Relaxed structures: I4/mmm VNi3(101) on P-4m2 AlInAs2(100) [zincblende (110)]

7 cells of VNi3(101) on 4 of AlInAs2(100), with [10-1] along [010]; the film is strained by +4.6% and −3.3% in the plane and +0.5% along its normal. The learned potential PET-MAD placed the film on the substrate, for up to three pairs of terminations. DFT then relaxed up to 6 Å on each side of the interface, with the rest of the substrate held and the rest of the film rigid, and the same atoms of each slab alone.

The interface (24 Al, 48 As, 24 In, 84 Ni and 28 V atoms), relaxed in r2SCAN+rVV10:
208
Lattice="-8.2796 0 0 -4.1398 -11.7964 0 0 0 50.4" pbc="T T F"
As -10.351 -7.72 7.385
As -6.212 -7.72 7.385
As -6.212 -1.822 7.385
As -2.072 -1.822 7.385
In -8.281 -6.338 8.039
In -4.142 -6.338 8.039
In -8.281 -0.44 8.039
In -4.142 -0.44 8.039
As -8.278 -10.197 9.631
As -4.139 -10.197 9.631
Al -10.348 -8.849 9.566
Al -6.208 -8.849 9.566
As -8.278 -4.299 9.631
As -4.139 -4.299 9.631
Al -6.208 -2.951 9.566
Al -2.068 -2.951 9.566
As -10.346 -7.53 11.688
As -6.206 -7.53 11.688
In -8.275 -5.912 11.727
In -4.136 -5.912 11.727
As -6.206 -1.631 11.688
As -2.066 -1.631 11.688
In -8.275 -0.014 11.727
In -4.136 -0.014 11.727
As -8.28 -10.195 13.772
As -4.14 -10.195 13.772
Al -10.35 -8.847 13.772
Al -6.21 -8.847 13.772
As -8.28 -4.297 13.772
As -4.14 -4.297 13.772
Al -6.21 -2.949 13.772
Al -2.07 -2.949 13.772
As -10.35 -7.499 15.842
As -6.21 -7.499 15.842
In -8.28 -5.898 15.842
In -4.14 -5.898 15.842
As -6.21 -1.601 15.842
As -2.07 -1.601 15.842
In -4.14 0 15.842
In 0 0 15.842
As -8.28 -10.195 17.912
As -4.14 -10.195 17.912
Al -10.35 -8.847 17.912
Al -6.21 -8.847 17.912
As -8.28 -4.297 17.912
As -4.14 -4.297 17.912
Al -6.21 -2.949 17.912
Al -2.07 -2.949 17.912
As -10.35 -7.499 19.982
As -6.21 -7.499 19.982
In -8.28 -5.898 19.982
In -4.14 -5.898 19.982
As -6.21 -1.601 19.982
As -2.07 -1.601 19.982
In -4.14 0 19.982
In 0 0 19.982
As -8.28 -10.195 22.052
As -4.14 -10.195 22.052
Al -10.35 -8.847 22.052
Al -6.21 -8.847 22.052
As -8.28 -4.297 22.052
As -4.14 -4.297 22.052
Al -6.21 -2.949 22.052
Al -2.07 -2.949 22.052
As -10.35 -7.499 24.122
As -6.21 -7.499 24.122
In -8.28 -5.898 24.122
In -4.14 -5.898 24.122
As -6.21 -1.601 24.122
As -2.07 -1.601 24.122
In -4.14 0 24.122
In 0 0 24.122
Al -6.246 -8.991 26.084
As -4.075 -10.182 26.215
Al -10.278 -8.856 26.178
As -8.316 -4.264 26.196
As -4.092 -4.233 26.168
Al -6.212 -2.987 26.152
Al -2.058 -2.883 26.155
As -8.316 -10.336 26.369
As -6.194 -7.234 27.7
As -2.104 -1.307 28.014
In -8.055 -0.085 28.194
As -10.306 -7.498 28.262
In -8.327 -5.781 28.334
In -4.043 -5.769 28.267
As -6.135 -1.888 28.31
In -8.438 -11.767 28.784
Al -5.564 -7.963 29.856
Al -1.557 -2.491 29.983
Al -7.045 -2.662 30.514
As -7.245 -9.67 30.621
Al -2.875 -7.853 30.558
As -3.095 -4.424 30.621
As -11.286 -11.113 30.691
As -7.169 -5.942 30.783
Ni -8.907 -11.166 31.306
Ni -4.728 -6.107 31.256
Ni -8.86 -4.29 31.253
Ni -4.673 -9.478 31.415
Ni -8.788 -7.797 31.412
Ni -4.67 -2.724 31.407
Ni -0.488 -1.016 31.491
Ni -6.473 -11.149 32.234
Ni -10.57 -9.434 32.222
Ni -6.408 -7.797 32.178
Ni -2.316 -6.068 32.154
Ni -6.449 -4.312 32.208
Ni -2.311 -2.633 32.211
Ni -6.397 -1.03 32.204
V -3.969 -1.006 32.929
V -8.142 -9.453 33.041
V -3.997 -7.74 33.016
V -4.008 -4.352 33.035
V -8.144 -2.689 33.016
V -3.993 -11.13 33.105
V -8.181 -6.058 33.068
Ni -9.797 -7.739 33.745
Ni -5.647 -6.063 33.737
Ni -9.789 -4.372 33.745
Ni -9.76 -11.13 33.763
Ni -5.639 -9.437 33.777
Ni -5.63 -2.682 33.762
Ni -1.508 -1.006 33.779
Ni -7.32 -7.744 34.544
Ni -3.179 -6.062 34.545
Ni -7.312 -11.132 34.57
Ni -11.446 -9.421 34.565
Ni -7.311 -4.372 34.563
Ni -3.183 -2.683 34.556
Ni -7.311 -1.026 34.564
Ni -9.006 -9.427 35.335
Ni -4.864 -7.74 35.319
Ni -9.015 -6.06 35.347
Ni -4.869 -4.381 35.331
Ni -9.005 -2.696 35.33
Ni -4.857 -1.007 35.332
Ni -4.87 -11.119 35.354
V -10.667 -11.12 36.118
V -6.54 -9.435 36.125
V -10.676 -7.742 36.124
V -6.537 -6.06 36.116
V -2.399 -4.372 36.112
V -6.525 -2.691 36.126
V -2.397 -1.007 36.134
Ni -8.2 -11.116 36.9
Ni -4.061 -9.431 36.9
Ni -8.2 -7.746 36.9
Ni -4.061 -6.061 36.9
Ni -8.2 -4.376 36.9
Ni -4.061 -2.69 36.9
Ni -8.2 -1.005 36.9
Ni -5.738 -11.116 37.69
Ni -9.878 -9.431 37.69
Ni -5.738 -7.745 37.69
Ni -9.878 -6.06 37.69
Ni -5.738 -4.375 37.69
Ni -1.599 -2.69 37.69
Ni -5.738 -1.005 37.69
Ni -11.56 -11.117 38.464
Ni -7.42 -9.431 38.464
Ni -3.28 -7.746 38.464
Ni -7.42 -6.061 38.464
Ni -3.28 -4.376 38.464
Ni -7.42 -2.691 38.464
Ni -3.28 -1.005 38.464
V -9.091 -11.116 39.223
V -4.952 -9.431 39.223
V -9.091 -7.746 39.223
V -4.952 -6.061 39.223
V -9.091 -4.376 39.223
V -4.952 -2.69 39.223
V -0.812 -1.005 39.223
Ni -6.607 -11.117 40.028
Ni -10.746 -9.432 40.028
Ni -6.607 -7.746 40.028
Ni -2.467 -6.061 40.028
Ni -6.607 -4.376 40.028
Ni -2.467 -2.691 40.028
Ni -6.607 -1.006 40.028
Ni -4.125 -11.115 40.804
Ni -8.265 -9.43 40.804
Ni -4.125 -7.745 40.804
Ni -8.265 -6.06 40.804
Ni -4.125 -4.375 40.804
Ni -8.265 -2.689 40.804
Ni -4.125 -1.004 40.804
Ni -9.967 -11.117 41.628
Ni -5.827 -9.431 41.628
Ni -9.967 -7.746 41.628
Ni -5.827 -6.061 41.628
Ni -1.687 -4.376 41.628
Ni -5.827 -2.691 41.628
Ni -1.687 -1.005 41.628
V -7.471 -11.116 42.33
V -3.332 -9.431 42.33
V -7.471 -7.746 42.33
V -3.332 -6.061 42.33
V -7.471 -4.376 42.33
V -3.332 -2.69 42.33
V -7.471 -1.005 42.33
Ni -4.892 -11.118 43.063
Ni -9.032 -9.433 43.063
Ni -4.892 -7.748 43.063
Ni -9.032 -6.063 43.063
Ni -4.892 -4.377 43.063
Ni -9.032 -2.692 43.063
Ni -4.892 -1.007 43.063

The strained slab of I4/mmm VNi3(101) alone (84 Ni and 28 V atoms), relaxed in r2SCAN+rVV10:
112
Lattice="-8.2796 0 0 -4.1398 -11.7964 0 0 0 25.6" pbc="T T F"
Ni -8.91 -11.114 7.007
Ni -4.769 -9.43 7.008
Ni -8.909 -7.74 7.007
Ni -4.77 -6.056 7.007
Ni -8.91 -4.375 7.007
Ni -4.769 -2.686 7.007
Ni -0.63 -0.996 7.007
Ni -6.493 -11.114 7.761
Ni -10.631 -9.429 7.76
Ni -6.491 -7.745 7.761
Ni -2.353 -6.059 7.761
Ni -6.493 -4.373 7.76
Ni -2.351 -2.688 7.76
Ni -6.493 -1.003 7.76
V -3.982 -11.113 8.439
V -8.123 -9.428 8.435
V -3.984 -7.743 8.435
V -8.122 -6.058 8.438
V -3.983 -4.372 8.437
V -8.124 -2.687 8.434
V -3.983 -1.002 8.437
Ni -9.791 -11.114 9.289
Ni -5.65 -9.428 9.289
Ni -9.79 -7.743 9.289
Ni -5.651 -6.058 9.289
Ni -9.791 -4.373 9.289
Ni -5.65 -2.687 9.288
Ni -1.51 -1.002 9.289
Ni -7.313 -11.112 10.066
Ni -11.453 -9.426 10.065
Ni -7.313 -7.742 10.065
Ni -3.173 -6.057 10.065
Ni -7.313 -4.37 10.065
Ni -3.173 -2.686 10.065
Ni -7.313 -1.002 10.065
Ni -4.851 -11.113 10.837
Ni -8.991 -9.428 10.837
Ni -4.852 -7.743 10.837
Ni -8.991 -6.057 10.837
Ni -4.851 -4.372 10.837
Ni -8.992 -2.687 10.837
Ni -4.851 -1.002 10.837
V -10.657 -11.113 11.604
V -6.517 -9.427 11.605
V -10.656 -7.742 11.605
V -6.517 -6.056 11.604
V -2.377 -4.372 11.604
V -6.517 -2.686 11.605
V -2.377 -1.001 11.604
Ni -8.183 -11.114 12.399
Ni -4.044 -9.428 12.399
Ni -8.183 -7.743 12.399
Ni -4.044 -6.058 12.399
Ni -8.183 -4.373 12.399
Ni -4.044 -2.688 12.399
Ni -8.183 -1.002 12.399
Ni -5.721 -11.113 13.19
Ni -9.861 -9.428 13.19
Ni -5.721 -7.743 13.19
Ni -9.861 -6.057 13.19
Ni -5.721 -4.372 13.19
Ni -1.582 -2.687 13.19
Ni -5.721 -1.002 13.19
Ni -11.543 -11.114 13.963
Ni -7.403 -9.428 13.963
Ni -3.264 -7.743 13.963
Ni -7.403 -6.058 13.963
Ni -3.264 -4.373 13.963
Ni -7.403 -2.688 13.963
Ni -3.263 -1.002 13.963
V -9.075 -11.114 14.722
V -4.935 -9.428 14.722
V -9.075 -7.743 14.722
V -4.935 -6.058 14.722
V -9.075 -4.373 14.722
V -4.935 -2.688 14.722
V -0.795 -1.002 14.722
Ni -6.59 -11.114 15.527
Ni -10.73 -9.429 15.527
Ni -6.59 -7.744 15.527
Ni -2.45 -6.058 15.527
Ni -6.59 -4.373 15.527
Ni -2.45 -2.688 15.527
Ni -6.59 -1.003 15.527
Ni -4.108 -11.113 16.304
Ni -8.248 -9.427 16.304
Ni -4.108 -7.742 16.304
Ni -8.248 -6.057 16.304
Ni -4.108 -4.372 16.304
Ni -8.248 -2.687 16.304
Ni -4.108 -1.001 16.304
Ni -9.95 -11.114 17.127
Ni -5.81 -9.429 17.127
Ni -9.95 -7.743 17.127
Ni -5.81 -6.058 17.127
Ni -1.67 -4.373 17.127
Ni -5.81 -2.688 17.127
Ni -1.67 -1.003 17.127
V -7.455 -11.114 17.83
V -3.315 -9.428 17.83
V -7.455 -7.743 17.83
V -3.315 -6.058 17.83
V -7.455 -4.373 17.83
V -3.315 -2.688 17.83
V -7.455 -1.002 17.83
Ni -4.875 -11.115 18.563
Ni -9.015 -9.43 18.563
Ni -4.875 -7.745 18.563
Ni -9.015 -6.06 18.563
Ni -4.875 -4.375 18.563
Ni -9.015 -2.689 18.563
Ni -4.875 -1.004 18.563

The interface (24 Al, 48 As, 24 In, 84 Ni and 28 V atoms), relaxed in r2SCAN+rVV10:
208
Lattice="-8.2796 0 0 -4.1398 -11.7964 0 0 0 50.4" pbc="T T F"
As -10.351 -7.72 7.351
As -6.212 -7.72 7.351
As -6.212 -1.822 7.351
As -2.072 -1.822 7.351
In -8.281 -6.338 8.005
In -4.142 -6.338 8.005
In -8.281 -0.44 8.005
In -4.142 -0.44 8.005
Al -10.348 -8.849 9.532
Al -6.208 -8.849 9.532
Al -6.208 -2.951 9.532
Al -2.068 -2.951 9.532
As -8.278 -10.197 9.597
As -4.139 -10.197 9.597
As -8.278 -4.299 9.597
As -4.139 -4.299 9.597
As -10.346 -7.53 11.654
As -6.206 -7.53 11.654
In -8.275 -5.912 11.693
In -4.136 -5.912 11.693
As -6.206 -1.631 11.654
As -2.066 -1.631 11.654
In -8.275 -0.014 11.693
In -4.136 -0.014 11.693
As -8.28 -10.195 13.738
As -4.14 -10.195 13.738
Al -10.35 -8.847 13.738
Al -6.21 -8.847 13.738
As -8.28 -4.297 13.738
As -4.14 -4.297 13.738
Al -6.21 -2.949 13.738
Al -2.07 -2.949 13.738
As -10.35 -7.499 15.808
As -6.21 -7.499 15.808
In -8.28 -5.898 15.808
In -4.14 -5.898 15.808
As -6.21 -1.601 15.808
As -2.07 -1.601 15.808
In -4.14 0 15.808
In 0 0 15.808
As -8.28 -10.195 17.878
As -4.14 -10.195 17.878
Al -10.35 -8.847 17.878
Al -6.21 -8.847 17.878
As -8.28 -4.297 17.878
As -4.14 -4.297 17.878
Al -6.21 -2.949 17.878
Al -2.07 -2.949 17.878
As -10.35 -7.499 19.948
As -6.21 -7.499 19.948
In -8.28 -5.898 19.948
In -4.14 -5.898 19.948
As -6.21 -1.601 19.948
As -2.07 -1.601 19.948
In -4.14 0 19.948
In 0 0 19.948
As -8.28 -10.195 22.018
As -4.14 -10.195 22.018
Al -10.35 -8.847 22.018
Al -6.21 -8.847 22.018
As -8.28 -4.297 22.018
As -4.14 -4.297 22.018
Al -6.21 -2.949 22.018
Al -2.07 -2.949 22.018
As -10.35 -7.499 24.087
As -6.21 -7.499 24.087
In -8.28 -5.898 24.087
In -4.14 -5.898 24.087
As -6.21 -1.601 24.087
As -2.07 -1.601 24.087
In -4.14 0 24.087
In 0 0 24.087
As -8.294 -10.037 26.031
Al -10.458 -8.846 26.138
As -8.31 -4.25 26.081
Al -6.15 -3.054 26.137
Al -2.147 -3.021 26.088
As -4.205 -10.231 26.181
Al -6.179 -8.785 26.166
As -4.118 -4.465 26.395
In -4.161 -0.124 27.732
In -8.433 -6.047 27.925
As -6.178 -7.27 28.095
As -2.123 -1.672 28.131
As -6.297 -1.532 28.071
In -4.261 -11.778 28.322
As -10.406 -7.714 28.305
In -4.017 -5.867 28.94
As -4.673 -9.569 29.974
As -9.09 -4.521 30.054
As -8.269 -11.005 30.19
Al -10.363 -9.199 30.393
Al -2.49 -2.594 30.418
Al -6.579 -7.776 30.453
Al -6.313 -1.159 30.498
As -6.212 -4.31 30.556
Ni -3.816 -4.546 31.315
Ni -12 -11.164 31.363
Ni -3.915 -7.713 31.424
Ni -8.077 -2.783 31.416
Ni -7.909 -5.969 31.516
Ni -8.028 -9.305 31.582
Ni -3.859 -1.006 31.565
V -1.304 -0.952 32.246
V -9.653 -11.102 32.309
V -5.519 -9.468 32.277
V -9.582 -7.574 32.316
V -5.459 -6.058 32.292
V -9.754 -4.438 32.344
V -5.397 -2.766 32.332
Ni -11.261 -9.384 32.949
Ni -7.149 -1.066 32.928
Ni -7.16 -11.093 33.026
Ni -7.138 -7.691 33.026
Ni -3.039 -6.094 33.012
Ni -3.011 -2.721 32.961
Ni -7.134 -4.342 33.096
Ni -4.65 -11.113 33.751
Ni -8.849 -9.393 33.827
Ni -4.692 -7.774 33.802
Ni -4.647 -4.388 33.849
Ni -8.836 -2.678 33.768
Ni -4.685 -0.992 33.836
Ni -8.79 -6.025 33.873
Ni -10.531 -11.12 34.568
Ni -6.382 -9.419 34.593
Ni -10.511 -7.734 34.599
Ni -6.339 -6.049 34.614
Ni -2.238 -4.374 34.621
Ni -6.362 -2.664 34.602
Ni -2.225 -1.004 34.552
V -8.045 -11.101 35.39
V -3.897 -9.424 35.375
V -8.034 -7.738 35.408
V -3.899 -6.072 35.41
V -8.031 -4.344 35.402
V -3.897 -2.666 35.394
V -8.046 -1.006 35.376
Ni -5.555 -11.111 36.132
Ni -1.424 -2.672 36.146
Ni -9.712 -9.431 36.15
Ni -5.56 -7.746 36.151
Ni -9.703 -6.053 36.172
Ni -5.556 -4.356 36.164
Ni -5.569 -0.988 36.154
Ni -11.389 -11.106 36.944
Ni -7.249 -9.421 36.944
Ni -3.109 -7.736 36.944
Ni -7.249 -6.051 36.944
Ni -3.109 -4.365 36.944
Ni -7.249 -2.68 36.944
Ni -3.109 -0.995 36.944
Ni -8.925 -11.106 37.732
Ni -4.785 -9.421 37.732
Ni -8.925 -7.736 37.732
Ni -4.785 -6.05 37.732
Ni -8.925 -4.365 37.732
Ni -4.785 -2.68 37.732
Ni -0.645 -0.995 37.732
V -6.452 -11.107 38.5
V -10.592 -9.421 38.5
V -6.452 -7.736 38.5
V -2.312 -6.051 38.5
V -6.452 -4.366 38.5
V -2.312 -2.681 38.5
V -6.452 -0.995 38.5
Ni -3.982 -11.107 39.284
Ni -8.122 -9.421 39.284
Ni -3.982 -7.736 39.284
Ni -8.122 -6.051 39.284
Ni -3.982 -4.366 39.284
Ni -8.122 -2.681 39.284
Ni -3.982 -0.995 39.284
Ni -9.791 -11.107 40.048
Ni -5.651 -9.421 40.048
Ni -9.791 -7.736 40.048
Ni -5.651 -6.051 40.048
Ni -9.791 -4.366 40.048
Ni -5.651 -2.681 40.048
Ni -1.512 -0.996 40.048
Ni -7.318 -11.107 40.816
Ni -11.458 -9.422 40.816
Ni -7.318 -7.736 40.816
Ni -3.178 -6.051 40.816
Ni -7.318 -4.366 40.816
Ni -3.178 -2.681 40.816
Ni -7.318 -0.996 40.816
V -4.853 -11.106 41.679
V -8.993 -9.421 41.679
V -4.853 -7.736 41.679
V -8.993 -6.051 41.679
V -4.853 -4.365 41.679
V -8.993 -2.68 41.679
V -4.853 -0.995 41.679
Ni -10.628 -11.108 42.341
Ni -6.488 -9.423 42.341
Ni -10.628 -7.738 42.341
Ni -6.488 -6.052 42.341
Ni -2.348 -4.367 42.341
Ni -6.488 -2.682 42.341
Ni -2.348 -0.997 42.341
Ni -8.195 -11.106 43.093
Ni -4.056 -9.421 43.093
Ni -8.195 -7.736 43.093
Ni -4.056 -6.051 43.093
Ni -8.195 -4.366 43.093
Ni -4.056 -2.68 43.093
Ni -8.195 -0.995 43.093

The strained slab of I4/mmm VNi3(101) alone (84 Ni and 28 V atoms), relaxed in r2SCAN+rVV10:
112
Lattice="-8.2796 0 0 -4.1398 -11.7964 0 0 0 25.6" pbc="T T F"
Ni -3.939 -11.107 7.031
Ni -8.079 -9.424 7.031
Ni -3.94 -7.736 7.031
Ni -8.079 -6.051 7.031
Ni -3.939 -4.367 7.031
Ni -8.08 -2.682 7.031
Ni -3.94 -0.994 7.031
V -9.688 -11.107 7.766
V -5.546 -9.422 7.766
V -9.686 -7.737 7.767
V -5.548 -6.052 7.766
V -9.687 -4.366 7.766
V -5.545 -2.681 7.767
V -1.407 -0.996 7.766
Ni -7.168 -11.107 8.46
Ni -11.309 -9.421 8.46
Ni -7.17 -7.737 8.46
Ni -3.029 -6.052 8.46
Ni -7.169 -4.366 8.46
Ni -3.03 -2.681 8.459
Ni -7.169 -0.997 8.46
Ni -4.734 -11.108 9.281
Ni -8.873 -9.423 9.281
Ni -4.734 -7.736 9.281
Ni -8.874 -6.051 9.281
Ni -4.734 -4.367 9.281
Ni -8.873 -2.682 9.281
Ni -4.734 -0.995 9.281
Ni -10.548 -11.107 10.062
Ni -6.407 -9.422 10.062
Ni -10.547 -7.737 10.062
Ni -6.408 -6.052 10.062
Ni -2.268 -4.366 10.062
Ni -6.407 -2.681 10.062
Ni -2.268 -0.997 10.062
V -8.063 -11.107 10.862
V -3.924 -9.422 10.862
V -8.063 -7.737 10.862
V -3.923 -6.051 10.862
V -8.063 -4.366 10.862
V -3.924 -2.681 10.861
V -8.063 -0.996 10.862
Ni -5.588 -11.107 11.625
Ni -9.727 -9.422 11.625
Ni -5.588 -7.737 11.625
Ni -9.727 -6.051 11.625
Ni -5.588 -4.367 11.625
Ni -1.448 -2.681 11.625
Ni -5.587 -0.996 11.625
Ni -11.412 -11.107 12.415
Ni -7.272 -9.422 12.415
Ni -3.132 -7.737 12.415
Ni -7.272 -6.052 12.415
Ni -3.132 -4.367 12.415
Ni -7.272 -2.681 12.415
Ni -3.132 -0.996 12.415
Ni -8.948 -11.107 13.203
Ni -4.808 -9.422 13.203
Ni -8.948 -7.737 13.203
Ni -4.808 -6.052 13.203
Ni -8.948 -4.366 13.203
Ni -4.808 -2.681 13.203
Ni -0.668 -0.996 13.203
V -6.475 -11.108 13.97
V -10.615 -9.423 13.97
V -6.475 -7.737 13.97
V -2.335 -6.052 13.97
V -6.475 -4.367 13.97
V -2.335 -2.682 13.97
V -6.475 -0.997 13.97
Ni -4.005 -11.108 14.755
Ni -8.145 -9.423 14.755
Ni -4.005 -7.737 14.755
Ni -8.145 -6.052 14.755
Ni -4.005 -4.367 14.755
Ni -8.145 -2.682 14.755
Ni -4.005 -0.997 14.755
Ni -9.814 -11.108 15.518
Ni -5.674 -9.423 15.518
Ni -9.814 -7.737 15.518
Ni -5.674 -6.052 15.518
Ni -1.534 -4.367 15.518
Ni -5.674 -2.682 15.518
Ni -1.534 -0.997 15.518
Ni -7.341 -11.108 16.286
Ni -11.481 -9.423 16.286
Ni -7.341 -7.738 16.286
Ni -3.201 -6.052 16.286
Ni -7.341 -4.367 16.286
Ni -3.201 -2.682 16.286
Ni -7.341 -0.997 16.286
V -4.876 -11.107 17.15
V -9.015 -9.422 17.15
V -4.876 -7.737 17.15
V -9.015 -6.052 17.15
V -4.876 -4.367 17.15
V -9.015 -2.681 17.15
V -4.876 -0.996 17.15
Ni -10.651 -11.109 17.811
Ni -6.511 -9.424 17.811
Ni -10.651 -7.739 17.811
Ni -6.511 -6.054 17.811
Ni -2.371 -4.368 17.811
Ni -6.511 -2.683 17.811
Ni -2.371 -0.998 17.811
Ni -8.218 -11.108 18.564
Ni -4.079 -9.422 18.564
Ni -8.218 -7.737 18.564
Ni -4.079 -6.052 18.564
Ni -8.218 -4.367 18.564
Ni -4.079 -2.682 18.564
Ni -8.218 -0.996 18.564

The interface (24 Al, 48 As, 24 In, 84 Ni and 28 V atoms), relaxed in r2SCAN+rVV10:
208
Lattice="-8.2796 0 0 -4.1398 -11.7964 0 0 0 50.4" pbc="T T F"
As -8.284 -10.325 7.048
As -4.144 -10.325 7.048
As -8.284 -4.427 7.048
As -4.144 -4.427 7.048
Al -10.353 -9.241 7.791
Al -6.213 -9.241 7.791
Al -6.213 -3.343 7.791
Al -2.074 -3.343 7.791
In -8.278 -11.762 9.28
In -4.138 -11.762 9.28
In -8.278 -5.864 9.28
In -4.138 -5.864 9.28
As -10.349 -7.475 9.459
As -6.209 -7.475 9.459
As -6.209 -1.577 9.459
As -2.07 -1.577 9.459
As -8.28 -10.22 11.445
As -4.14 -10.22 11.445
As -8.28 -4.322 11.445
As -4.14 -4.322 11.445
Al -10.35 -8.864 11.501
Al -6.21 -8.864 11.501
Al -6.21 -2.966 11.501
Al -2.07 -2.966 11.501
As -10.35 -7.499 13.543
As -6.21 -7.499 13.543
In -8.28 -5.898 13.543
In -4.14 -5.898 13.543
As -6.21 -1.601 13.543
As -2.07 -1.601 13.543
In -4.14 0 13.543
In 0 0 13.543
As -8.28 -10.195 15.613
As -4.14 -10.195 15.613
Al -10.35 -8.847 15.613
Al -6.21 -8.847 15.613
As -8.28 -4.297 15.613
As -4.14 -4.297 15.613
Al -6.21 -2.949 15.613
Al -2.07 -2.949 15.613
As -10.35 -7.499 17.683
As -6.21 -7.499 17.683
In -8.28 -5.898 17.683
In -4.14 -5.898 17.683
As -6.21 -1.601 17.683
As -2.07 -1.601 17.683
In -4.14 0 17.683
In 0 0 17.683
As -8.28 -10.195 19.753
As -4.14 -10.195 19.753
Al -10.35 -8.847 19.753
Al -6.21 -8.847 19.753
As -8.28 -4.297 19.753
As -4.14 -4.297 19.753
Al -6.21 -2.949 19.753
Al -2.07 -2.949 19.753
As -10.35 -7.499 21.823
As -6.21 -7.499 21.823
In -8.28 -5.898 21.823
In -4.14 -5.898 21.823
As -6.21 -1.601 21.823
As -2.07 -1.601 21.823
In -4.14 0 21.823
In 0 0 21.823
As -8.28 -10.195 23.893
As -4.14 -10.195 23.893
Al -10.35 -8.847 23.893
Al -6.21 -8.847 23.893
As -8.28 -4.297 23.893
As -4.14 -4.297 23.893
Al -6.21 -2.949 23.893
Al -2.07 -2.949 23.893
As -6.24 -7.471 25.926
As -6.253 -1.565 25.923
As -2.075 -1.636 25.947
In -4.129 -0.04 25.926
In -0.057 -0.028 25.917
As -10.338 -7.53 26.032
In -8.294 -5.889 25.966
In -4.151 -5.926 25.992
As -4.245 -10.201 27.939
Al -2.094 -3.058 27.942
As -8.158 -10.334 28.03
Al -10.315 -9.118 27.962
Al -6.242 -8.772 27.993
As -4.277 -4.172 27.958
Al -6.353 -2.814 28.034
As -8.297 -4.393 28.098
As -6.51 -1.26 30.055
As -6.349 -7.6 30.246
In -4.01 -0.076 30.233
As -2.058 -2.344 30.327
As -10.497 -8.874 30.412
In -8.468 -5.695 30.424
In -4.407 -10.88 30.452
In -4.286 -4.352 30.543
Ni -10.034 -10.818 31.706
Ni -5.893 -9.161 31.83
Ni -5.918 -5.855 31.773
Ni -1.763 -4.137 31.786
Ni -5.84 -2.522 31.805
Ni -1.795 -0.651 31.766
Ni -9.962 -7.332 31.865
V -7.585 -7.498 32.497
V -3.449 -2.415 32.523
V -7.544 -0.817 32.468
V -3.442 -9.089 32.55
V -7.519 -4.082 32.611
V -7.543 -10.753 32.658
V -3.392 -5.851 32.656
Ni -5.067 -10.846 33.296
Ni -9.233 -9.163 33.3
Ni -5.051 -7.465 33.344
Ni -5.067 -4.16 33.311
Ni -0.931 -2.402 33.274
Ni -5.077 -0.713 33.277
Ni -9.189 -5.729 33.354
Ni -10.919 -10.87 33.998
Ni -6.746 -9.116 34.118
Ni -10.875 -7.484 34.141
Ni -6.767 -5.819 34.07
Ni -2.627 -4.063 34.068
Ni -6.746 -2.4 34.078
Ni -2.634 -0.742 34.055
Ni -8.441 -10.838 34.883
Ni -4.284 -9.168 34.89
Ni -8.436 -7.479 34.869
Ni -4.277 -5.788 34.91
Ni -8.413 -4.065 34.891
Ni -4.299 -2.413 34.858
Ni -8.431 -0.738 34.853
V -5.953 -10.849 35.659
V -10.108 -9.184 35.678
V -5.95 -7.462 35.702
V -10.092 -5.764 35.675
V -5.958 -4.102 35.667
V -1.815 -2.406 35.679
V -5.961 -0.714 35.664
Ni -11.756 -10.852 36.419
Ni -7.619 -9.158 36.439
Ni -3.473 -7.474 36.45
Ni -7.625 -5.784 36.426
Ni -3.481 -4.089 36.433
Ni -7.606 -2.402 36.438
Ni -3.481 -0.73 36.426
Ni -9.304 -10.839 37.225
Ni -5.164 -9.154 37.225
Ni -9.304 -7.469 37.225
Ni -5.164 -5.784 37.225
Ni -9.304 -4.098 37.225
Ni -5.164 -2.413 37.225
Ni -1.025 -0.728 37.225
Ni -6.84 -10.839 38.013
Ni -10.98 -9.154 38.013
Ni -6.84 -7.469 38.013
Ni -2.701 -5.783 38.013
Ni -6.84 -4.098 38.013
Ni -2.701 -2.413 38.013
Ni -6.84 -0.728 38.013
V -4.367 -10.839 38.781
V -8.507 -9.154 38.781
V -4.367 -7.469 38.781
V -8.507 -5.784 38.781
V -4.367 -4.099 38.781
V -8.507 -2.413 38.781
V -4.367 -0.728 38.781
Ni -10.177 -10.839 39.565
Ni -6.037 -9.154 39.565
Ni -10.177 -7.469 39.565
Ni -6.037 -5.784 39.565
Ni -1.897 -4.099 39.565
Ni -6.037 -2.413 39.565
Ni -1.897 -0.728 39.565
Ni -7.706 -10.84 40.328
Ni -3.567 -9.154 40.328
Ni -7.707 -7.469 40.328
Ni -3.567 -5.784 40.328
Ni -7.706 -4.099 40.328
Ni -3.567 -2.414 40.328
Ni -7.707 -0.728 40.328
Ni -5.234 -10.84 41.097
Ni -9.373 -9.155 41.097
Ni -5.234 -7.469 41.097
Ni -9.373 -5.784 41.097
Ni -5.234 -4.099 41.097
Ni -1.094 -2.414 41.097
Ni -5.234 -0.729 41.097
V -11.048 -10.839 41.96
V -6.908 -9.154 41.96
V -2.768 -7.469 41.96
V -6.908 -5.784 41.96
V -2.768 -4.098 41.96
V -6.908 -2.413 41.96
V -2.768 -0.728 41.96
Ni -8.543 -10.841 42.621
Ni -4.404 -9.156 42.621
Ni -8.543 -7.471 42.621
Ni -4.404 -5.785 42.621
Ni -8.543 -4.1 42.621
Ni -4.404 -2.415 42.621
Ni -0.264 -0.73 42.621
Ni -6.111 -10.839 43.374
Ni -10.251 -9.154 43.374
Ni -6.111 -7.469 43.374
Ni -10.251 -5.784 43.374
Ni -6.111 -4.099 43.374
Ni -1.971 -2.413 43.374
Ni -6.111 -0.728 43.374
